Relaxed structures: amorphous As26Ge18Se56

A learned potential made each cell by melting and quenching, and DFT then relaxed it at 0 K.

A cell of the glass, with its volume free (As26Ge18Se56), relaxed in r2SCAN+rVV10:
100
Lattice="14.1733 0 0 0 14.1733 0 0 0 14.1733" pbc="T T T"
Ge 11.842 3.646 0.016
Se 8.832 13.381 0.019
Se 7.793 5.65 0.127
Se 4.621 7.048 0.173
Se 9.296 8.761 0.451
Ge 6.961 3.488 0.572
Se 13.128 8.118 0.575
As 2.449 8.039 0.72
As 7.347 10.163 0.743
Ge 13.815 5.927 1.271
Se 4.835 3.653 1.612
Se 13.935 0.251 1.678
Se 11.971 11.597 1.655
Se 5.969 13.955 1.793
Ge 8.262 0.4 1.991
Se 8.724 2.698 1.955
As 1.866 1.463 2.1
Se 1.738 6.197 2.322
Se 1.352 10.999 2.341
Se 11.883 4.989 2.378
As 12.501 2.544 2.473
As 10.49 8.263 2.485
Se 6.47 9.11 2.737
As 4.581 10.551 3.1
As 13.717 12.415 3.11
As 8.776 11.576 3.34
As 11.026 10.476 3.541
Se 2.712 0.044 3.923
Ge 5.066 0.076 3.945
Se 9.498 13.794 3.862
As 14.123 2.427 4.313
Se 7.767 5.962 4.318
Se 3.524 4.206 4.441
Se 3.595 8.78 4.395
Ge 1.433 9.803 4.381
As 8.996 8.045 4.485
Se 13.758 8.318 4.628
Se 5.223 12.048 5.066
As 13.841 4.717 5.244
Se 10.055 3.009 5.276
As 5.601 3.688 5.488
Ge 7.595 11.362 5.54
Se 6.052 1.272 5.702
Se 10.795 7.024 5.804
Se 13.138 0.928 5.929
Ge 9.302 5.157 5.992
Ge 1.934 4.722 6.188
Se 1.036 11.139 6.314
Ge 13.384 9.613 6.627
Se 6.692 9.435 6.698
Se 11.299 10.834 6.746
Ge 11.694 2.49 6.93
Se 2.317 6.952 6.874
Se 8.438 13.016 7.036
Se 12.886 4.468 7.447
Ge 4.642 4.09 7.751
Se 2.441 3.221 7.931
As 4.587 6.602 7.929
As 8.564 8.643 7.919
Se 8.492 4.823 8.145
Se 13.651 8.214 8.501
Se 5.026 11.895 8.604
Se 10.755 1.38 8.821
Ge 7.338 12.234 8.99
As 5.097 0.245 9.051
Ge 7.205 6.778 9.075
As 11.094 11.055 9.133
Se 13.951 13.262 9.125
As 2.102 12.72 9.263
Se 5.777 3.224 9.64
As 11.701 8.715 9.848
Se 8.721 10.35 9.815
Se 3.531 6.395 10.068
Se 3.105 0.44 10.422
Se 7.102 14.047 10.471
Se 11.793 4.844 10.606
Ge 11.523 2.493 10.779
As 1.964 10.991 11.04
Se 8.357 7.355 11.191
Se 5.523 9.635 11.216
As 4.981 4.929 11.305
Ge 13.449 13.495 11.44
Se 12.75 9.735 11.743
As 4.288 11.655 11.789
Se 13.519 1.674 11.881
Se 11.244 12.779 11.991
Se 9.648 1.949 12.144
As 8.657 5.151 12.086
Se 3.013 3.901 12.213
As 13.562 7.537 12.481
Se 1.828 7.623 12.63
As 10.969 5.633 12.714
Se 0.893 12.313 12.756
Se 6.342 2.11 12.905
As 10.84 0.408 13.577
Se 14.126 4.51 13.626
Ge 5.507 9.128 13.558
Ge 4.153 2.558 13.778
Se 3.942 10.876 14.094
Se 2.798 0.659 14.163

A cell of the glass, with its volume free (As26Ge18Se56), relaxed in r2SCAN+rVV10:
100
Lattice="14.3148 0 0 0 14.3148 0 0 0 14.3148" pbc="T T T"
Se 13.542 8.801 0.065
Se 2.333 0.293 0.364
Se 12.818 13.98 0.361
Se 4.931 4.993 0.533
As 9.459 2.306 0.58
As 5.254 8.29 0.716
As 2.268 2.678 0.812
As 14.174 3.204 0.898
As 6.814 11.829 0.989
Se 8.802 13.383 1.053
Se 0.064 5.574 1.438
Se 9.091 4.546 1.495
Se 7.519 7.939 1.475
Se 6.272 1.87 1.613
As 2.286 10.304 1.591
As 3.917 6.669 2.058
Se 4.682 10.126 2.205
As 7.766 0.193 2.847
Se 11.549 1.889 2.915
Ge 6.929 4.114 3
Se 6.023 12.845 3.004
Se 1.394 8.629 3.118
Se 1.876 12.075 3.159
As 13.68 2.999 3.354
Ge 10.252 3.784 3.546
Se 11.653 9.494 3.497
As 2.837 2.069 3.708
Se 0.638 1.025 3.907
Se 2.242 4.403 3.928
Se 5.271 6.732 4.052
As 9.527 10.438 4.204
Se 11.573 5.547 4.37
As 1.057 10.406 4.721
As 8.717 8.141 4.794
Se 8.386 3.32 4.862
Se 12.424 12.672 5.112
Ge 3.959 5.199 5.365
As 11.496 10.449 5.678
Se 5.307 3.334 5.974
Se 2.945 9.8 6.106
As 3.59 1.652 6.19
Se 6.815 11.057 6.205
Se 12.623 2.475 6.337
As 6.761 8.667 6.3
As 11.492 4.622 6.631
Se 9.402 0.303 6.698
Se 1.663 13.351 6.676
Se 10.05 7.68 6.768
As 13.834 5.37 7.041
Ge 13.66 12.842 7.108
Se 3.096 6.351 7.241
Se 13.449 7.7 7.377
Se 1.935 2.743 7.595
Ge 2.043 11.233 7.748
Ge 11.269 1.252 7.801
As 8.293 8.403 8.262
Se 14.088 10.824 8.306
Se 6.222 13.649 8.255
As 3.353 4.371 8.646
Ge 6.81 11.071 8.697
Ge 8.644 13.801 8.769
Se 7.502 6.222 8.88
Se 12.687 14.018 8.884
Se 9.242 11.603 9.209
As 13.729 4.252 9.286
Se 10.461 2.601 9.583
Se 3.48 10.876 9.611
Ge 13.271 7.641 9.765
Se 6.238 2.378 10.232
Ge 1.53 5.204 10.191
Ge 5.568 0.106 10.441
Se 12.172 5.658 10.415
Se 1.246 7.611 10.384
As 9.11 0.994 10.742
Se 11.984 9.46 10.668
Se 3.258 0.257 10.844
Se 4.586 6.352 10.984
Ge 6.929 6.595 11.149
Ge 2.766 12.303 11.376
Se 10.637 13.674 11.719
Se 14.066 1.55 11.835
Se 6.84 12.927 11.779
Se 7.352 8.816 11.88
Se 0.504 12.134 12.009
Se 1.949 4.075 12.424
Se 7.949 4.814 12.357
As 6.038 3.376 12.485
Ge 11.991 0.922 12.831
Ge 11.676 8.812 12.938
Ge 3.54 5.728 13.046
Se 10.954 3.03 13.191
Se 3.941 11.393 13.244
Se 10.411 6.802 13.278
Ge 0.471 14.143 13.33
As 0.149 6.666 13.615
Se 2.363 7.707 13.72
As 5.411 13.236 13.72
As 7.339 1.63 13.751
Ge 8.73 8.412 13.771
Se 10.116 10.345 13.919

A cell of the glass, with its volume free (As26Ge18Se56), relaxed in r2SCAN+rVV10:
100
Lattice="14.3329 0 0 0 14.3329 0 0 0 14.3329" pbc="T T T"
Se 11.634 2.757 0.089
Se 12.858 13.39 0.305
Se 3.32 5.813 0.36
Se 9.91 6.132 0.533
As 5.723 6.321 0.519
Ge 3.882 0.926 0.67
Se 3.61 11.514 0.708
As 9.318 2.432 0.775
As 13.747 6.239 0.814
Se 9.649 11.26 1.071
Se 6.198 0.797 1.229
As 0.62 9.801 1.761
Ge 11.671 6.528 2.09
As 3.261 2.658 2.365
Se 0.854 2.68 2.495
Se 6.875 4.104 2.456
As 0.755 7.444 2.49
Se 6.115 10.168 2.464
As 7.792 11.948 2.541
Se 1.453 13.429 2.565
Se 9.699 1.54 2.915
Se 11.495 8.742 2.942
As 2.682 10.168 3.132
Se 4.471 6.814 3.474
As 6.09 0.47 3.747
Ge 0.364 0.776 3.881
Se 11.684 5.025 3.934
Ge 7.695 2.409 3.969
Ge 6.508 5.791 4.084
Se 8.367 7.316 4.124
As 13.528 8.567 4.135
Se 12.505 0.132 4.434
Se 4.02 1.55 4.389
Ge 7.173 9.325 4.386
As 1.649 11.989 4.427
Se 8.702 11.123 4.645
Ge 13.02 6.486 5.312
Se 0.744 5.264 5.43
Se 2.186 8.96 5.353
Se 3.834 12.496 5.468
As 8.623 3.934 5.68
Ge 3.868 7.078 5.813
Se 1.2 0.848 6.11
Se 6.422 4.809 6.24
Se 12.246 10.831 6.204
Se 5.806 8.897 6.375
Se 8.958 0.318 6.522
Ge 3.867 10.39 6.484
Ge 6.486 14.149 6.603
As 13.32 0.223 6.83
Se 11.961 6.788 7.437
As 13.952 12.15 7.389
As 8.497 2.387 7.606
Se 3.276 4.072 7.631
Se 6.61 11.915 7.728
Ge 1.174 5.14 7.766
Ge 11.831 9.161 7.889
Se 9.527 9.653 8.255
Se 10.622 2.894 8.62
Se 5.799 0.944 8.722
Se 1 7.359 8.701
Se 3.192 10.367 8.727
Se 13.944 3.736 8.845
As 3.308 7.967 9.039
Se 1.11 0.231 9.05
As 12.469 12.041 9.372
Se 8.491 6.033 9.476
Ge 6.707 13.305 9.663
As 3.298 3.033 9.781
Se 13.094 9.735 9.822
Ge 8.749 8.328 10.073
Se 9.081 13.724 10.067
As 0.962 2.28 10.222
Se 6.628 9.404 10.242
Se 9.585 2.759 10.721
Se 2.938 5.094 10.989
Se 12.331 0.68 11.094
As 13.886 13.145 11.086
Se 11.7 5.622 11.321
Se 3.335 8.47 11.407
Se 9.757 11.866 11.366
As 9.381 5.021 11.465
As 5.586 7.612 11.5
Se 3.579 12.981 11.699
As 5.82 13.705 11.958
Se 9.612 8.784 12.276
Se 0.92 10.962 12.573
Se 3.387 2.096 12.937
Ge 3.976 4.356 12.968
Ge 11.152 7.134 13.025
As 12.905 11.596 13
Se 6.324 4.658 13.171
Se 9.212 0.517 13.399
Ge 11.69 0.641 13.356
Se 6.528 11.908 13.43
Ge 8.813 12.394 13.512
Se 13.21 8.091 13.698
Se 5.973 8.425 13.724
As 2.566 13.354 13.885
As 2.167 9.691 14.171

A cell of the glass, with its volume free (As26Ge18Se56), relaxed in r2SCAN+rVV10:
100
Lattice="14.2243 0 0 0 14.2243 0 0 0 14.2243" pbc="T T T"
As 1.023 3.603 0.298
Ge 5.927 0.959 0.383
As 6.746 7.117 0.514
Se 12.647 11.519 0.591
Ge 11.675 1.787 0.82
As 10.872 9.846 1.069
Se 3.615 1.251 1.196
As 1.182 7.648 1.173
Se 10.144 3.495 1.343
Se 8.773 11.102 1.327
As 14.119 1.714 1.44
Se 2.451 9.675 1.391
As 5.849 5.032 1.673
Se 9.642 6.958 1.949
Se 5.436 11.881 1.993
Se 7.296 1.091 2.317
Se 4.024 6.342 2.528
Ge 3.275 13.115 2.463
Ge 11.386 5.255 2.668
As 10.97 14.22 2.713
Ge 12.586 12.379 2.769
Se 14.082 8.386 3.044
Ge 9.553 12.17 3.288
Se 13.939 2.894 3.519
Ge 6.334 13.465 3.457
As 7.381 4.707 3.666
Se 6.735 8.791 3.809
Se 0.346 13.118 3.79
Ge 8.284 6.971 3.891
Se 3.265 2.876 4.244
Se 11.334 10.886 4.2
Ge 3.777 5.176 4.533
As 0.16 6.585 4.683
Se 4.384 14.023 4.697
Ge 13.704 0.863 4.843
Se 2.343 10.208 4.84
Se 11.301 0.741 4.986
Se 7.988 12.698 4.96
As 5.354 2.196 5.253
As 11.024 5.316 5.362
Se 5.921 4.928 5.614
As 4.572 10.655 5.63
Se 2.332 6.519 5.849
Se 9.609 7.189 5.822
As 5.817 8.535 6.042
Se 13.534 8.026 6.399
Se 8.584 2.247 6.459
Se 13.573 4.108 6.738
Se 0.864 0.642 6.782
Ge 0.946 9.754 6.77
As 1.481 2.96 7.046
Se 7.627 9.832 6.989
As 10.033 4.058 7.252
Se 13.544 11.473 7.252
Se 4.823 1.85 7.573
As 11.989 2.554 7.703
As 3.519 11.451 7.709
Ge 7.051 2.385 8.318
Se 2.459 9.396 8.539
Se 3.89 5.526 8.596
Ge 6.793 10.095 9.171
Se 5.261 11.898 9.239
Se 1.528 2.799 9.446
As 1.653 5.279 9.38
Se 7.075 4.473 9.464
Ge 13.787 12.232 9.495
Se 11.893 13.695 9.618
Se 7.364 0.59 9.867
Se 9.568 7.219 9.883
Se 5.891 8.088 10.039
As 12.534 3.214 10.094
Se 1.675 13.237 10.068
As 4.89 4.144 10.285
Se 12.883 6.674 10.378
Se 8.621 11.007 10.384
Se 10.408 3.8 10.968
As 12.951 0.936 11.21
Se 13.74 10.626 11.241
Ge 7.83 7.773 11.388
As 10.858 6.135 11.585
Se 4.467 0.15 11.656
Se 2.204 5.823 11.686
Se 3.24 9.875 11.758
Ge 1.609 11.591 11.82
As 8.201 1.653 11.871
Ge 14.201 6.346 12.315
Se 1.447 2.3 12.516
As 8.255 9.936 12.509
Se 7.747 5.928 12.875
Se 10.544 9.35 12.921
Se 8.185 13.684 12.883
Se 11.233 0.638 12.969
Se 6.469 2.794 13.232
Ge 2.763 0.49 13.269
As 5.856 13.132 13.263
Se 4.612 7.381 13.536
Se 13.941 8.336 13.607
Se 13.238 4.589 13.664
Se 1.628 12.729 13.945
As 4.211 9.702 13.967

A cell of the glass, with its volume free (As26Ge18Se56), relaxed in r2SCAN+rVV10:
100
Lattice="14.3675 0 0 0 14.3675 0 0 0 14.3675" pbc="T T T"
Se 1.956 10.641 0.177
As 1.811 8.182 0.277
As 14.013 4.724 0.554
Se 6.428 9.617 0.732
Se 11.108 7.179 0.8
As 14.178 2.26 1.006
As 2.937 4.345 1.045
As 2.247 1.948 1.15
As 10.194 9.438 1.115
Se 8.2 13.023 1.428
Ge 6.229 3.69 1.841
Se 3.752 7.704 1.781
Se 7.918 2.07 1.965
Se 4.255 13.795 1.953
Se 0.218 7.781 2.145
Se 12.918 11.007 2.161
Ge 0.918 11.246 2.173
Se 11.372 0.253 2.335
Se 7.394 5.671 2.326
As 8.131 8.814 2.316
Se 0.994 13.613 2.317
Se 11.152 4.104 2.469
As 4.841 10.596 2.503
Ge 13.133 13.228 3.038
Ge 8.88 3.951 3.24
Ge 6.688 12.22 3.153
Se 14.296 2.565 3.424
Ge 2.126 8.106 3.46
Se 4.673 3.158 3.589
Ge 11.953 2.212 3.679
Ge 4.664 0.775 3.884
Se 2.113 10.444 4.102
As 7.876 10.306 4.256
Se 5.65 9.407 4.443
Se 6.401 13.838 4.897
Se 2.613 0.765 5.115
Se 13.031 7.094 5.08
Se 10.89 9.905 5.242
Se 2.693 6.734 5.281
As 13.241 9.512 5.305
Se 13.373 13.186 5.384
As 11.043 13.741 5.615
As 8.589 4.203 5.719
Se 9.015 1.775 5.996
As 11.391 1.82 6.082
Se 10.57 5.178 6.172
Ge 0.547 6.432 6.318
Se 0.253 4.095 6.68
Se 5.542 2.801 6.823
Ge 3.431 1.71 7.153
As 9.959 8.754 7.199
Se 6.038 7.225 7.405
Ge 13.509 9.522 7.768
Se 8.351 10.522 7.766
As 2.3 3.844 7.937
Se 10.756 13.02 7.892
Se 3.589 14.024 8.336
Se 0.458 7.59 8.415
Se 0.25 11.576 8.422
Se 13.712 0.941 8.616
Ge 6.808 9.054 8.734
Se 7.414 0.198 8.994
Ge 6.52 2.39 8.95
Se 11.484 9.355 8.96
Ge 12.838 13.125 8.972
As 3.209 9.146 9.063
Se 8.065 4.193 9.174
Ge 6.552 6.036 9.416
Se 5.157 10.556 9.482
Se 1.399 3.356 10.111
As 5.275 14.119 10.086
Se 10.769 2.499 10.292
As 1.029 0.991 10.352
Se 4.571 5.35 10.518
Se 7.662 7.78 10.568
As 3.07 7.217 10.723
Se 5.046 2.054 10.799
Se 10.901 6.568 11.032
Se 0.177 9.455 11.222
As 2.483 10.275 11.236
Se 12.032 12.964 11.203
As 13.219 6.301 11.553
Ge 11.873 0.925 11.696
As 8.991 2.426 11.97
Se 8.659 11.277 12.333
Se 14.097 1.485 12.364
Se 3.901 8.684 12.45
Se 11.831 9.928 12.57
As 12.564 4.371 12.958
Se 8.496 4.537 13.143
As 13.514 8.284 13.127
As 9.592 9.148 13.119
Ge 10.547 5.706 13.243
Se 5.195 12.638 13.204
Se 2.903 0.997 13.384
Se 10.42 1.237 13.546
Se 1.608 5.023 13.51
Ge 7.208 11.744 14.116
Se 4.984 3.992 14.199
As 5.095 0.464 14.28

A cell of the glass, with its volume free (As26Ge18Se56), relaxed in r2SCAN+rVV10:
100
Lattice="14.4341 0 0 0 14.4341 0 0 0 14.4341" pbc="T T T"
Se 0.111 3.651 0.163
Se 6.833 10.17 0.239
Ge 12.888 13.696 0.154
Se 4.516 14.122 0.236
As 7.706 3.845 0.336
Se 8.149 1.461 0.376
Se 13.694 11.493 0.425
As 14.371 6.011 0.513
As 2.976 1.536 0.587
Se 2.265 6.702 0.552
As 1.565 12.031 0.782
Ge 4.934 8.812 1.105
Se 5.617 6.421 1.323
As 1.449 14.338 1.995
Se 13.607 0.519 2.073
Se 9.037 7.93 2.255
As 11.831 6.599 2.518
Se 1.511 10.221 2.468
Se 12.446 8.914 2.622
Se 8.24 3.995 2.686
Se 14.046 5.586 2.83
Ge 7.459 6.231 2.753
Se 7.954 12.157 2.964
As 6.915 14.287 3.43
Se 5.401 9.406 3.646
Se 3.306 5.93 3.738
Se 3.678 12.784 3.743
Se 10.613 0.856 3.902
As 11.578 13.078 3.898
Ge 3.263 10.502 4.005
Ge 9.546 11.97 4.738
Ge 4.881 7.322 4.792
Se 11.798 3.975 4.929
As 10.981 6.227 4.892
Ge 12.098 9.404 4.91
Ge 8.578 0.542 5.111
Se 7.05 6.458 5.099
As 5.518 13.311 5.202
Se 9.794 9.716 5.414
As 1.636 5.775 5.527
Se 13.716 11.032 5.471
Se 4.412 1.009 5.622
Se 1.814 3.368 5.661
Se 0.111 14.38 5.782
Se 2.335 9.599 6.013
Se 12.677 7.452 6.111
As 12.56 13.048 6.178
Se 8.001 2.447 6.354
Se 8.788 13.171 6.658
As 4.137 8.241 6.914
Ge 5.968 1.557 7.329
Ge 11.945 3.841 7.294
Se 2.895 6.348 7.566
Ge 14.172 1.154 7.8
Se 11.832 1.593 8.003
As 1.127 3.237 7.988
Se 13.904 4.983 8.018
Se 6.979 10.257 8.236
Se 4.164 12.589 8.168
Se 5.153 3.564 8.278
Se 10.111 4.862 8.372
As 10.616 10.971 8.583
Se 8.996 7.717 8.846
As 6.042 14.023 8.944
Se 14.201 10.426 9.011
As 11.204 6.85 9.279
Ge 5.048 10.867 9.569
Se 0.318 14.175 9.609
As 6.992 4.04 9.808
Se 10.578 13.092 9.766
As 3.42 8.92 9.908
As 8.731 9.892 9.86
Se 7.961 1.841 10.257
As 12.192 9.929 10.277
Se 4.4 0.543 10.396
Ge 1.389 10.116 10.74
Se 13.804 3.084 10.832
As 13.159 0.759 11.127
Se 1.971 5.442 11.234
As 12.006 12.123 11.464
Se 5.972 11.489 11.615
Ge 6.021 1.697 11.689
Se 11.393 6.45 11.662
Se 2.185 12.09 11.719
Se 5.743 4.044 11.917
As 9.233 5.51 11.981
Se 4.132 8.561 12.19
Se 0.266 8.727 12.347
Ge 1.063 3.571 12.434
Se 2.735 1.868 12.639
Ge 2.106 7.299 12.724
Se 7.756 7.302 12.659
As 10.011 11.676 12.868
Se 14.392 0.372 13.118
Ge 4.023 11.161 13.128
As 6.61 0.193 13.542
Se 10.715 9.621 13.894
Se 9.905 4.544 14.061
Ge 8.594 8.636 14.43
Se 10.536 13.536 14.367
